Relaxed structures from a DFT study of a neutral N atom on C's site in H-covered diamond(001)-2×1

They can include metastable forms and reference structures, such as a clean host or a free molecule. Learned potentials proposed many of the starting structures, and made any amorphous part.

A slab (C223H32N, net moment 1 μB), relaxed in r2SCAN+rVV10 with the first 48 atoms held:
256
Lattice="10.0618 0 0 0 10.0618 0 0 0 25" pbc="T T F"
H 1.184 0 6
H 3.847 0 6
H 6.215 0 6
H 8.878 0 6
H 1.184 2.515 6
H 3.847 2.515 6
H 6.215 2.515 6
H 8.878 2.515 6
H 1.184 5.031 6
H 3.847 5.031 6
H 6.215 5.031 6
H 8.878 5.031 6
H 1.184 7.546 6
H 3.847 7.546 6
H 6.215 7.546 6
H 8.878 7.546 6
C 0.8 0 7.01
C 4.231 0 7.01
C 5.831 0 7.01
C 9.262 0 7.01
C 0.8 2.515 7.01
C 4.231 2.515 7.01
C 5.831 2.515 7.01
C 9.262 2.515 7.01
C 0.8 5.031 7.01
C 4.231 5.031 7.01
C 5.831 5.031 7.01
C 9.262 5.031 7.01
C 0.8 7.546 7.01
C 4.231 7.546 7.01
C 5.831 7.546 7.01
C 9.262 7.546 7.01
C 1.258 1.258 7.785
C 3.773 1.258 7.785
C 6.289 1.258 7.785
C 8.804 1.258 7.785
C 1.258 3.773 7.785
C 3.773 3.773 7.785
C 6.289 3.773 7.785
C 8.804 3.773 7.785
C 1.258 6.289 7.785
C 3.773 6.289 7.785
C 6.289 6.289 7.785
C 8.804 6.289 7.785
C 1.258 8.804 7.785
C 3.773 8.804 7.785
C 6.289 8.804 7.785
C 8.804 8.804 7.785
C 2.517 1.256 8.623
C 7.546 1.257 8.623
C 2.515 3.773 8.621
C 7.547 3.773 8.623
C 2.517 6.291 8.623
C 7.546 6.289 8.623
C 2.515 8.804 8.622
C 7.547 8.804 8.623
C 0 1.257 8.782
C 5.027 1.255 8.782
C 0 3.773 8.782
C 5.03 3.773 8.78
C 0 6.289 8.782
C 5.027 6.291 8.782
C 0 8.804 8.782
C 5.031 8.804 8.781
C 2.515 -0.001 9.546
C 7.547 0 9.546
C 2.511 2.52 9.547
C 7.547 2.515 9.545
C 2.511 5.026 9.547
C 7.547 5.031 9.545
C 2.515 7.547 9.546
C 7.547 7.547 9.546
C 0 0 9.633
C 5.031 -0.001 9.634
C 5.034 2.521 9.635
C 10.061 2.515 9.632
C 5.034 5.026 9.635
C 10.061 5.031 9.632
C -0.001 7.547 9.633
C 5.031 7.547 9.634
C 1.268 -0.001 10.481
C 3.761 0 10.478
C 6.301 -0.001 10.481
C 8.793 0 10.481
C 1.267 2.513 10.482
C 3.763 2.501 10.471
C 6.302 2.513 10.481
C 8.793 2.515 10.481
C 1.267 5.033 10.482
C 3.763 5.045 10.471
C 6.302 5.033 10.481
C 8.793 5.032 10.481
C 1.268 7.547 10.481
C 3.761 7.547 10.478
C 6.301 7.547 10.481
C 8.793 7.547 10.481
C 1.269 1.256 11.371
C 3.761 1.259 11.377
C 6.303 1.256 11.371
C 8.791 1.257 11.37
C 1.272 3.773 11.364
N 3.759 3.773 11.371
C 6.301 3.773 11.364
C 8.791 3.773 11.368
C 1.269 6.29 11.371
C 3.761 6.287 11.377
C 6.303 6.29 11.371
C 8.791 6.289 11.37
C 1.27 8.804 11.371
C 3.76 8.804 11.373
C 6.302 8.804 11.371
C 8.791 8.804 11.37
C -0.001 1.257 12.259
C 2.514 1.256 12.262
C 5.033 1.256 12.258
C 7.547 1.257 12.263
C 0 3.773 12.262
C 2.504 3.773 12.27
C 5.046 3.773 12.27
C 7.547 3.773 12.266
C -0.001 6.289 12.259
C 2.514 6.29 12.262
C 5.033 6.291 12.258
C 7.547 6.289 12.263
C 0 8.804 12.258
C 2.515 8.804 12.262
C 5.031 8.804 12.258
C 7.547 8.804 12.263
C 7.547 0 13.147
C 2.521 2.512 13.145
C 7.547 2.515 13.146
C 2.521 5.034 13.145
C 7.547 5.031 13.146
C 2.516 7.548 13.148
C 7.547 7.547 13.147
C 2.516 10.061 13.148
C 0 0 13.153
C 0 2.515 13.153
C 5.026 2.512 13.152
C 0 5.031 13.153
C 5.026 5.035 13.152
C 0 7.547 13.153
C 5.031 7.548 13.155
C 5.031 10.061 13.155
C 1.272 0 14.04
C 3.759 -0.001 14.041
C 6.304 0 14.04
C 8.79 0 14.04
C 1.271 2.518 14.039
C 3.759 2.516 14.043
C 6.306 2.518 14.04
C 8.79 2.516 14.041
C 1.271 5.028 14.039
C 3.759 5.03 14.043
C 6.305 5.028 14.04
C 8.79 5.031 14.041
C 1.272 7.546 14.04
C 3.759 7.547 14.041
C 6.304 7.546 14.04
C 8.79 7.546 14.04
C 1.274 1.258 14.928
C 3.759 1.256 14.931
C 6.301 1.258 14.928
C 8.79 1.258 14.929
C 1.272 3.773 14.93
C 3.759 3.773 14.932
C 6.303 3.773 14.93
C 8.79 3.773 14.93
C 1.274 6.289 14.928
C 3.759 6.29 14.931
C 6.301 6.289 14.928
C 8.79 6.289 14.929
C 1.272 8.804 14.93
C 3.759 8.804 14.93
C 6.303 8.804 14.93
C 8.79 8.804 14.929
C 0.001 1.259 15.766
C 5.031 1.258 15.767
C 0 3.773 15.767
C 5.032 3.773 15.768
C 0.001 6.288 15.766
C 5.031 6.288 15.767
C 0 8.804 15.766
C 5.031 8.804 15.767
C 2.516 1.258 15.876
C 7.547 1.259 15.875
C 2.515 3.773 15.877
C 7.547 3.773 15.876
C 2.516 6.288 15.876
C 7.547 6.288 15.875
C 2.516 8.804 15.876
C 7.547 8.804 15.875
C 0.001 0 16.617
C 5.031 0 16.618
C 0.001 2.515 16.617
C 5.031 2.515 16.618
C 0.001 5.031 16.617
C 5.031 5.031 16.618
C 0.001 7.546 16.617
C 5.031 7.546 16.618
C 2.516 0 16.803
C 7.546 0 16.802
C 2.516 2.515 16.803
C 7.547 2.515 16.802
C 2.516 5.031 16.803
C 7.547 5.031 16.803
C 2.516 7.547 16.803
C 7.546 7.546 16.802
C 1.167 0 17.609
C 3.864 0 17.61
C 6.198 0 17.609
C 8.895 0 17.608
C 1.167 2.515 17.61
C 3.864 2.515 17.61
C 6.198 2.515 17.61
C 8.895 2.515 17.609
C 1.167 5.031 17.61
C 3.864 5.031 17.61
C 6.198 5.031 17.61
C 8.895 5.031 17.609
C 1.167 7.546 17.609
C 3.864 7.546 17.61
C 6.198 7.546 17.609
C 8.895 7.546 17.608
C 0.811 1.257 18.421
C 4.22 1.258 18.421
C 5.842 1.258 18.421
C 9.251 1.258 18.42
C 0.811 3.773 18.421
C 4.22 3.773 18.422
C 5.842 3.773 18.421
C 9.251 3.773 18.421
C 0.811 6.289 18.421
C 4.22 6.289 18.421
C 5.842 6.289 18.421
C 9.251 6.289 18.42
C 0.811 8.804 18.42
C 4.22 8.804 18.421
C 5.842 8.804 18.42
C 9.251 8.804 18.419
H 1.238 1.257 19.428
H 3.793 1.258 19.428
H 6.269 1.258 19.428
H 8.824 1.258 19.427
H 1.238 3.773 19.428
H 3.794 3.773 19.429
H 6.269 3.773 19.428
H 8.824 3.773 19.428
H 1.238 6.289 19.428
H 3.793 6.289 19.429
H 6.269 6.289 19.428
H 8.824 6.289 19.427
H 1.237 8.804 19.427
H 3.793 8.805 19.428
H 6.269 8.804 19.428
H 8.824 8.804 19.426

A slab (C223H32N, net moment 1 μB), relaxed in r2SCAN+rVV10 with the first 48 atoms held:
256
Lattice="10.0618 0 0 0 10.0618 0 0 0 25" pbc="T T F"
H 1.184 0 6
H 3.847 0 6
H 6.215 0 6
H 8.878 0 6
H 1.184 2.515 6
H 3.847 2.515 6
H 6.215 2.515 6
H 8.878 2.515 6
H 1.184 5.031 6
H 3.847 5.031 6
H 6.215 5.031 6
H 8.878 5.031 6
H 1.184 7.546 6
H 3.847 7.546 6
H 6.215 7.546 6
H 8.878 7.546 6
C 0.8 0 7.01
C 4.231 0 7.01
C 5.831 0 7.01
C 9.262 0 7.01
C 0.8 2.515 7.01
C 4.231 2.515 7.01
C 5.831 2.515 7.01
C 9.262 2.515 7.01
C 0.8 5.031 7.01
C 4.231 5.031 7.01
C 5.831 5.031 7.01
C 9.262 5.031 7.01
C 0.8 7.546 7.01
C 4.231 7.546 7.01
C 5.831 7.546 7.01
C 9.262 7.546 7.01
C 1.258 1.258 7.785
C 3.773 1.258 7.785
C 6.289 1.258 7.785
C 8.804 1.258 7.785
C 1.258 3.773 7.785
C 3.773 3.773 7.785
C 6.289 3.773 7.785
C 8.804 3.773 7.785
C 1.258 6.289 7.785
C 3.773 6.289 7.785
C 6.289 6.289 7.785
C 8.804 6.289 7.785
C 1.258 8.804 7.785
C 3.773 8.804 7.785
C 6.289 8.804 7.785
C 8.804 8.804 7.785
C 2.512 1.253 8.615
C 7.548 1.259 8.626
C 2.512 3.773 8.613
C 7.547 3.773 8.626
C 2.512 6.293 8.615
C 7.548 6.288 8.626
C 2.518 8.804 8.625
C 7.549 8.804 8.625
C 0.001 1.257 8.781
C 5.029 1.262 8.789
C 0 3.773 8.781
C 5.034 3.773 8.784
C 0.001 6.29 8.781
C 5.029 6.284 8.789
C 0.003 8.804 8.782
C 5.034 8.804 8.783
C 2.521 0.001 9.546
C 7.552 0 9.549
C 2.503 2.504 9.525
C 2.503 5.042 9.525
C 2.521 7.546 9.546
C 7.552 7.546 9.549
C 0.006 -0.001 9.633
C 5.038 0.003 9.636
C 5.029 2.53 9.646
C 7.547 2.517 9.551
C 10.06 2.513 9.631
C 5.029 5.016 9.646
C 7.547 5.03 9.551
C 10.06 5.033 9.631
C 0.006 7.547 9.633
C 5.038 7.544 9.636
C 1.278 -0.001 10.481
C 3.772 0.008 10.482
C 6.31 0.002 10.485
C 8.802 0 10.483
C 1.265 2.511 10.475
C 3.728 2.532 10.459
C 6.305 2.521 10.496
C 8.799 2.515 10.484
C 1.265 5.035 10.475
C 3.728 5.015 10.459
C 6.305 5.025 10.496
C 8.799 5.031 10.484
C 1.278 7.547 10.481
C 3.772 7.539 10.482
C 6.31 7.545 10.485
C 8.802 7.547 10.483
N 3.588 3.773 11.231
C 1.281 1.257 11.369
C 3.771 1.278 11.376
C 6.315 1.26 11.376
C 8.804 1.257 11.373
C 1.254 3.773 11.365
C 6.342 3.773 11.4
C 8.814 3.773 11.375
C 1.28 6.289 11.369
C 3.771 6.269 11.376
C 6.315 6.286 11.376
C 8.804 6.289 11.373
C 1.284 8.804 11.371
C 3.774 8.804 11.374
C 6.315 8.804 11.373
C 8.804 8.804 11.372
C 2.506 3.773 12.218
C 0.016 1.257 12.26
C 2.532 1.26 12.261
C 5.053 1.271 12.263
C 7.566 1.257 12.268
C 0.01 3.773 12.257
C 7.594 3.773 12.27
C 0.016 6.289 12.26
C 2.532 6.287 12.261
C 5.053 6.276 12.263
C 7.566 6.289 12.268
C 0.016 8.804 12.26
C 2.532 8.804 12.263
C 5.049 8.804 12.261
C 7.563 8.804 12.266
C 5.258 3.773 12.413
C 2.537 0.001 13.147
C 2.55 2.521 13.129
C 2.55 5.025 13.129
C 2.537 7.545 13.147
C 0.02 0 13.155
C 5.052 0.004 13.155
C 7.567 0 13.151
C 0.023 2.515 13.154
C 5.086 2.519 13.179
C 7.579 2.512 13.158
C 0.023 5.031 13.154
C 5.086 5.027 13.178
C 7.579 5.035 13.158
C 0.02 7.547 13.155
C 5.052 7.542 13.155
C 7.567 7.547 13.151
C 1.296 0.001 14.04
C 3.783 0.002 14.04
C 6.329 0 14.047
C 8.813 -0.001 14.044
C 1.303 2.521 14.032
C 3.794 2.523 14.035
C 8.82 2.513 14.047
C 1.303 5.025 14.032
C 3.794 5.024 14.035
C 8.82 5.033 14.047
C 1.296 7.546 14.04
C 3.783 7.545 14.04
C 6.329 7.546 14.047
C 8.813 7.547 14.044
C 6.348 2.499 14.071
C 6.348 5.047 14.071
C 1.302 1.26 14.926
C 3.788 1.261 14.928
C 6.341 1.251 14.948
C 8.82 1.256 14.936
C 1.302 3.773 14.927
C 3.79 3.773 14.929
C 6.34 3.773 14.947
C 8.82 3.773 14.936
C 1.302 6.286 14.926
C 3.788 6.285 14.928
C 6.341 6.296 14.948
C 8.82 6.291 14.936
C 1.298 8.804 14.93
C 3.785 8.804 14.93
C 6.328 8.804 14.934
C 8.816 8.804 14.934
C 0.032 1.258 15.769
C 5.061 1.257 15.772
C 0.031 3.773 15.769
C 5.062 3.773 15.773
C 0.031 6.288 15.769
C 5.061 6.289 15.772
C 0.028 8.804 15.769
C 5.057 8.804 15.77
C 2.546 1.259 15.873
C 7.58 1.252 15.889
C 2.546 3.773 15.874
C 7.579 3.773 15.888
C 2.546 6.287 15.873
C 7.58 6.294 15.889
C 2.543 8.804 15.875
C 7.575 8.804 15.882
C 0.032 0 16.621
C 5.058 0 16.622
C 0.032 2.515 16.621
C 5.06 2.515 16.623
C 0.031 5.031 16.621
C 5.06 5.031 16.623
C 0.032 7.546 16.621
C 5.058 7.547 16.622
C 2.545 0 16.801
C 2.545 2.516 16.801
C 7.578 2.514 16.812
C 2.545 5.03 16.801
C 7.578 5.032 16.812
C 2.545 7.546 16.801
C 7.579 7.548 16.812
C 7.579 10.06 16.812
C 1.201 0 17.61
C 3.89 0 17.612
C 6.227 -0.001 17.616
C 1.201 2.515 17.611
C 3.891 2.515 17.612
C 6.228 2.515 17.617
C 8.927 2.515 17.616
C 1.201 5.031 17.611
C 3.891 5.031 17.612
C 6.228 5.031 17.617
C 8.927 5.031 17.616
C 1.201 7.546 17.61
C 3.89 7.546 17.612
C 6.227 7.547 17.616
C 8.927 7.548 17.617
C 8.927 10.061 17.617
C 0.846 1.257 18.422
C 4.245 1.257 18.423
C 5.869 1.257 18.426
C 9.285 1.257 18.425
C 0.846 3.773 18.422
C 4.246 3.773 18.423
C 5.87 3.773 18.426
C 9.285 3.773 18.425
C 0.846 6.289 18.422
C 4.245 6.289 18.423
C 5.869 6.289 18.426
C 9.285 6.289 18.425
C 0.848 8.804 18.422
C 4.244 8.804 18.423
C 5.868 8.804 18.426
C 9.287 8.804 18.426
H 1.279 1.257 19.427
H 3.814 1.257 19.43
H 6.297 1.256 19.434
H 8.857 1.258 19.433
H 1.278 3.773 19.428
H 3.814 3.773 19.43
H 6.297 3.773 19.435
H 8.857 3.773 19.433
H 1.279 6.289 19.428
H 3.814 6.289 19.43
H 6.297 6.291 19.434
H 8.857 6.289 19.434
H 1.281 8.804 19.427
H 3.813 8.804 19.429
H 6.296 8.804 19.434
H 8.859 8.804 19.434

A slab (C223H31N), relaxed in r2SCAN+rVV10 with the first 48 atoms held:
255
Lattice="10.0618 0 0 0 10.0618 0 0 0 25" pbc="T T F"
H 1.184 0 6
H 3.847 0 6
H 6.215 0 6
H 8.878 0 6
H 1.184 2.515 6
H 3.847 2.515 6
H 6.215 2.515 6
H 8.878 2.515 6
H 1.184 5.031 6
H 3.847 5.031 6
H 6.215 5.031 6
H 8.878 5.031 6
H 1.184 7.546 6
H 3.847 7.546 6
H 6.215 7.546 6
H 8.878 7.546 6
C 0.8 0 7.01
C 4.231 0 7.01
C 5.831 0 7.01
C 9.262 0 7.01
C 0.8 2.515 7.01
C 4.231 2.515 7.01
C 5.831 2.515 7.01
C 9.262 2.515 7.01
C 0.8 5.031 7.01
C 4.231 5.031 7.01
C 5.831 5.031 7.01
C 9.262 5.031 7.01
C 0.8 7.546 7.01
C 4.231 7.546 7.01
C 5.831 7.546 7.01
C 9.262 7.546 7.01
C 1.258 1.258 7.785
C 3.773 1.258 7.785
C 6.289 1.258 7.785
C 8.804 1.258 7.785
C 1.258 3.773 7.785
C 3.773 3.773 7.785
C 6.289 3.773 7.785
C 8.804 3.773 7.785
C 1.258 6.289 7.785
C 3.773 6.289 7.785
C 6.289 6.289 7.785
C 8.804 6.289 7.785
C 1.258 8.804 7.785
C 3.773 8.804 7.785
C 6.289 8.804 7.785
C 8.804 8.804 7.785
C 2.515 1.258 8.623
C 7.546 1.258 8.623
C 2.515 3.773 8.623
C 7.546 3.773 8.623
C 2.515 6.289 8.623
C 7.546 6.289 8.623
C 2.515 8.804 8.623
C 7.546 8.804 8.623
C 0 1.258 8.781
C 5.031 1.258 8.781
C 0 3.773 8.781
C 5.031 3.773 8.781
C 0 6.289 8.781
C 5.031 6.289 8.781
C 0 8.804 8.781
C 5.031 8.804 8.781
C 2.515 0 9.546
C 7.546 0 9.546
C 2.515 2.515 9.546
C 7.546 2.515 9.546
C 2.515 5.031 9.546
C 7.546 5.031 9.546
C 2.515 7.546 9.546
C 7.546 7.547 9.546
C 0 0 9.633
C 5.031 0 9.633
C 0 2.515 9.633
C 5.031 2.515 9.633
C 0 5.031 9.633
C 5.031 5.031 9.633
C 0 7.546 9.633
C 5.031 7.546 9.633
C 1.269 0 10.481
C 3.761 0 10.48
C 6.3 0 10.48
C 8.793 0 10.481
C 1.269 2.515 10.48
C 3.762 2.515 10.48
C 6.3 2.515 10.48
C 8.793 2.515 10.481
C 1.269 5.031 10.48
C 3.762 5.031 10.48
C 6.3 5.031 10.48
C 8.793 5.031 10.481
C 1.269 7.546 10.481
C 3.762 7.546 10.48
C 6.3 7.547 10.48
C 8.793 7.546 10.481
C 1.27 1.258 11.37
C 3.76 1.257 11.369
C 6.301 1.257 11.369
C 8.791 1.257 11.37
C 1.27 3.773 11.37
C 3.76 3.773 11.369
C 6.302 3.773 11.369
C 8.791 3.773 11.37
C 1.27 6.289 11.37
C 3.76 6.289 11.37
C 6.302 6.289 11.369
C 8.791 6.289 11.37
C 1.27 8.804 11.37
C 3.76 8.804 11.37
C 6.302 8.804 11.37
C 8.792 8.804 11.37
C 0 1.258 12.258
C 2.515 1.257 12.261
C 5.031 1.257 12.257
C 7.547 1.257 12.262
C 0 3.773 12.257
C 2.515 3.773 12.261
C 5.031 3.773 12.256
C 7.547 3.773 12.261
C 0 6.289 12.258
C 2.515 6.289 12.261
C 5.031 6.289 12.257
C 7.547 6.289 12.262
C 0 8.804 12.259
C 2.515 8.804 12.262
C 5.031 8.804 12.257
C 7.547 8.804 12.262
C 2.515 0 13.146
C 7.547 -0.001 13.146
C 2.515 2.515 13.145
C 7.547 2.515 13.145
C 2.515 5.031 13.145
C 7.547 5.031 13.145
C 2.515 7.547 13.146
C 7.547 7.547 13.146
C 0 0 13.154
C 5.031 0 13.152
C 0 2.515 13.152
C 5.031 2.515 13.15
C 0 5.031 13.152
C 5.031 5.031 13.151
C 0 7.546 13.154
C 5.031 7.547 13.152
C 1.273 0 14.041
C 3.758 -0.001 14.039
C 6.303 -0.001 14.039
C 8.789 0 14.04
C 1.272 2.515 14.038
C 3.758 2.515 14.036
C 6.304 2.515 14.036
C 8.789 2.515 14.039
C 1.272 5.031 14.038
C 3.758 5.031 14.036
C 6.304 5.032 14.036
C 8.789 5.031 14.039
C 1.273 7.546 14.041
C 3.758 7.547 14.039
C 6.303 7.547 14.039
C 8.789 7.546 14.04
C 1.272 1.26 14.93
C 3.759 1.257 14.927
C 6.303 1.256 14.926
C 8.79 1.258 14.93
C 1.27 3.773 14.926
C 3.758 3.773 14.922
C 6.304 3.773 14.923
C 8.79 3.773 14.928
C 1.272 6.287 14.93
C 3.759 6.289 14.927
C 6.303 6.29 14.926
C 8.79 6.288 14.929
C 1.272 8.804 14.93
C 3.758 8.804 14.929
C 6.302 8.804 14.93
C 8.789 8.804 14.93
C 0 1.259 15.767
C 5.031 1.255 15.761
C 0 3.773 15.766
C 5.032 3.773 15.754
C 0 6.288 15.767
C 5.031 6.291 15.761
C -0.001 8.804 15.767
C 5.029 8.804 15.769
C 2.519 1.26 15.877
C 7.545 1.258 15.875
C 2.513 3.773 15.869
C 7.546 3.773 15.873
C 2.518 6.286 15.877
C 7.545 6.288 15.875
C 2.516 8.804 15.876
C 7.545 8.804 15.876
C -0.001 0 16.618
C 5.029 0.002 16.619
C 0.001 2.516 16.618
C 5.031 2.514 16.603
C 0.001 5.03 16.618
C 5.031 5.032 16.603
C -0.001 7.546 16.618
C 5.029 7.545 16.619
C 2.515 0.002 16.802
C 7.544 0.001 16.803
C 2.518 2.526 16.801
C 7.544 2.519 16.801
C 2.518 5.02 16.801
C 7.544 5.027 16.801
C 2.515 7.544 16.802
C 7.545 7.545 16.803
C 1.167 0.001 17.609
C 3.859 0.009 17.612
C 6.196 0.002 17.611
C 8.893 0.001 17.61
C 1.169 2.519 17.612
C 3.876 2.54 17.592
C 6.188 2.517 17.603
C 8.893 2.517 17.61
C 1.169 5.028 17.612
C 3.876 5.006 17.592
C 6.188 5.03 17.604
C 8.893 5.03 17.61
C 1.168 7.545 17.609
C 3.859 7.538 17.612
C 6.196 7.544 17.612
C 8.893 7.546 17.61
C 0.813 1.259 18.42
C 4.217 1.28 18.421
C 5.837 1.264 18.419
C 9.25 1.259 18.42
C 0.812 3.773 18.424
N 4.199 3.773 18.397
C 5.793 3.773 18.395
C 9.249 3.773 18.422
C 0.813 6.288 18.42
C 4.217 6.266 18.421
C 5.837 6.283 18.42
C 9.25 6.288 18.42
C 0.812 8.804 18.419
C 4.216 8.804 18.424
C 5.839 8.804 18.422
C 9.25 8.804 18.42
H 1.242 1.259 19.427
H 3.783 1.306 19.423
H 6.267 1.271 19.426
H 8.821 1.259 19.427
H 1.253 3.773 19.425
H 6.145 3.773 19.43
H 8.816 3.773 19.428
H 3.784 6.241 19.424
H 1.243 6.287 19.427
H 6.267 6.276 19.426
H 8.822 6.288 19.427
H 1.241 8.805 19.426
H 3.789 8.805 19.431
H 6.269 8.804 19.429
H 8.821 8.804 19.427

A slab (C223H32N, net moment 1 μB), relaxed in r2SCAN+rVV10 with the first 48 atoms held:
256
Lattice="10.0618 0 0 0 10.0618 0 0 0 25" pbc="T T F"
H 1.184 0 6
H 3.847 0 6
H 6.215 0 6
H 8.878 0 6
H 1.184 2.515 6
H 3.847 2.515 6
H 6.215 2.515 6
H 8.878 2.515 6
H 1.184 5.031 6
H 3.847 5.031 6
H 6.215 5.031 6
H 8.878 5.031 6
H 1.184 7.546 6
H 3.847 7.546 6
H 6.215 7.546 6
H 8.878 7.546 6
C 0.8 0 7.01
C 4.231 0 7.01
C 5.831 0 7.01
C 9.262 0 7.01
C 0.8 2.515 7.01
C 4.231 2.515 7.01
C 5.831 2.515 7.01
C 9.262 2.515 7.01
C 0.8 5.031 7.01
C 4.231 5.031 7.01
C 5.831 5.031 7.01
C 9.262 5.031 7.01
C 0.8 7.546 7.01
C 4.231 7.546 7.01
C 5.831 7.546 7.01
C 9.262 7.546 7.01
C 1.258 1.258 7.785
C 3.773 1.258 7.785
C 6.289 1.258 7.785
C 8.804 1.258 7.785
C 1.258 3.773 7.785
C 3.773 3.773 7.785
C 6.289 3.773 7.785
C 8.804 3.773 7.785
C 1.258 6.289 7.785
C 3.773 6.289 7.785
C 6.289 6.289 7.785
C 8.804 6.289 7.785
C 1.258 8.804 7.785
C 3.773 8.804 7.785
C 6.289 8.804 7.785
C 8.804 8.804 7.785
C 2.515 1.258 8.623
C 7.546 1.258 8.623
C 2.516 3.773 8.623
C 7.546 3.773 8.623
C 2.515 6.289 8.623
C 7.546 6.289 8.623
C 2.516 8.804 8.623
C 7.546 8.804 8.623
C 0 1.258 8.782
C 5.031 1.258 8.781
C 0 3.773 8.782
C 5.031 3.773 8.781
C 0 6.289 8.782
C 5.031 6.289 8.781
C 0 8.804 8.782
C 5.031 8.804 8.782
C 2.516 0 9.546
C 7.547 0 9.546
C 2.515 2.515 9.546
C 7.547 2.516 9.546
C 2.515 5.031 9.546
C 7.547 5.031 9.546
C 2.516 7.546 9.546
C 7.547 7.546 9.546
C 0 0 9.634
C 5.031 0 9.633
C 0 2.516 9.633
C 5.031 2.515 9.633
C 0 5.031 9.633
C 5.031 5.031 9.633
C 0 7.546 9.634
C 5.031 7.546 9.633
C 1.27 0 10.481
C 3.762 0 10.481
C 6.3 0 10.481
C 8.792 0 10.481
C 1.27 2.515 10.481
C 3.762 2.515 10.48
C 6.3 2.515 10.48
C 8.793 2.516 10.481
C 1.27 5.031 10.481
C 3.762 5.031 10.48
C 6.3 5.031 10.48
C 8.793 5.031 10.481
C 1.27 7.546 10.482
C 3.762 7.546 10.481
C 6.3 7.546 10.481
C 8.792 7.546 10.482
C 1.271 1.259 11.371
C 3.761 1.258 11.37
C 6.302 1.258 11.37
C 8.791 1.259 11.371
C 1.27 3.773 11.37
C 3.76 3.773 11.369
C 6.302 3.773 11.369
C 8.792 3.773 11.37
C 1.271 6.288 11.371
C 3.76 6.288 11.37
C 6.302 6.288 11.37
C 8.791 6.288 11.371
C 1.271 8.804 11.37
C 3.76 8.804 11.37
C 6.302 8.804 11.37
C 8.792 8.804 11.37
C 0 1.258 12.258
C 2.517 1.258 12.263
C 5.031 1.257 12.257
C 7.545 1.258 12.264
C 0 3.773 12.257
C 2.516 3.773 12.262
C 5.031 3.773 12.256
C 7.547 3.773 12.262
C 0 6.289 12.258
C 2.517 6.289 12.264
C 5.031 6.29 12.257
C 7.545 6.289 12.264
C 0 8.804 12.258
C 2.516 8.804 12.262
C 5.031 8.804 12.257
C 7.547 8.804 12.262
C 2.515 0 13.146
C 7.547 0 13.146
C 2.514 2.519 13.147
C 7.548 2.518 13.147
C 2.514 5.028 13.147
C 7.548 5.028 13.147
C 2.515 7.547 13.146
C 7.547 7.547 13.146
C 0 0 13.153
C 5.031 -0.001 13.152
C 0 2.516 13.152
C 5.031 2.516 13.15
C 0 5.031 13.152
C 5.031 5.03 13.15
C 0 7.547 13.153
C 5.031 7.547 13.152
C 1.272 0 14.039
C 8.79 0 14.039
C 1.272 2.515 14.04
C 3.764 2.512 14.041
C 6.299 2.512 14.041
C 8.791 2.515 14.04
C 1.272 5.031 14.04
C 3.764 5.034 14.041
C 6.299 5.034 14.041
C 8.791 5.031 14.04
C 1.272 7.547 14.04
C 3.759 7.548 14.038
C 6.304 7.548 14.038
C 8.79 7.547 14.039
C 3.759 10.06 14.038
C 6.304 10.06 14.038
C 1.271 1.257 14.929
C 3.757 1.255 14.928
C 6.306 1.255 14.928
C 8.792 1.257 14.929
C 1.272 3.773 14.925
C 3.748 3.773 14.924
C 6.315 3.773 14.924
C 8.791 3.773 14.925
C 1.271 6.289 14.929
C 3.757 6.291 14.928
C 6.306 6.291 14.928
C 8.792 6.289 14.929
C 1.271 8.804 14.929
C 3.758 8.804 14.929
C 6.304 8.804 14.929
C 8.791 8.804 14.929
C 0 1.257 15.767
C 5.031 1.259 15.757
C 0 3.773 15.77
N 5.031 3.773 15.765
C 0 6.289 15.767
C 5.031 6.288 15.757
C 0 8.804 15.767
C 5.031 8.804 15.763
C 2.514 1.256 15.875
C 7.549 1.256 15.875
C 2.516 3.773 15.883
C 7.547 3.773 15.883
C 2.514 6.29 15.875
C 7.549 6.29 15.875
C 2.515 8.804 15.875
C 7.548 8.804 15.875
C 0 0 16.618
C 5.031 -0.001 16.618
C 0 2.515 16.619
C 5.031 2.504 16.621
C 0 5.032 16.618
C 5.031 5.042 16.621
C 0 7.547 16.618
C 5.031 7.547 16.618
C 2.514 -0.001 16.803
C 7.548 -0.001 16.803
C 2.512 2.514 16.802
C 7.551 2.514 16.802
C 2.512 5.032 16.802
C 7.551 5.032 16.802
C 2.514 7.547 16.803
C 7.548 7.547 16.803
C 1.167 0 17.611
C 3.863 0 17.608
C 6.199 0 17.608
C 8.896 0 17.611
C 1.166 2.515 17.613
C 3.86 2.522 17.603
C 6.203 2.522 17.603
C 8.897 2.515 17.613
C 1.166 5.031 17.613
C 3.86 5.024 17.603
C 6.203 5.024 17.603
C 8.897 5.031 17.613
C 1.167 7.547 17.611
C 3.863 7.546 17.608
C 6.199 7.546 17.608
C 8.896 7.547 17.611
C 0.811 1.257 18.423
C 4.222 1.261 18.411
C 5.84 1.261 18.411
C 9.252 1.257 18.423
C 0.811 3.773 18.424
C 4.222 3.773 18.418
C 5.841 3.773 18.418
C 9.252 3.773 18.424
C 0.811 6.29 18.423
C 4.223 6.285 18.411
C 5.84 6.285 18.411
C 9.252 6.29 18.423
C 0.811 8.804 18.423
C 4.222 8.804 18.422
C 5.841 8.804 18.422
C 9.252 8.804 18.423
H 1.236 1.258 19.431
H 3.796 1.279 19.418
H 6.267 1.278 19.418
H 8.827 1.258 19.432
H 1.235 3.773 19.433
H 3.791 3.773 19.423
H 6.272 3.773 19.423
H 8.828 3.773 19.433
H 1.236 6.289 19.431
H 3.796 6.268 19.418
H 6.267 6.268 19.418
H 8.827 6.289 19.432
H 1.237 8.804 19.431
H 3.795 8.804 19.429
H 6.268 8.804 19.429
H 8.826 8.804 19.431
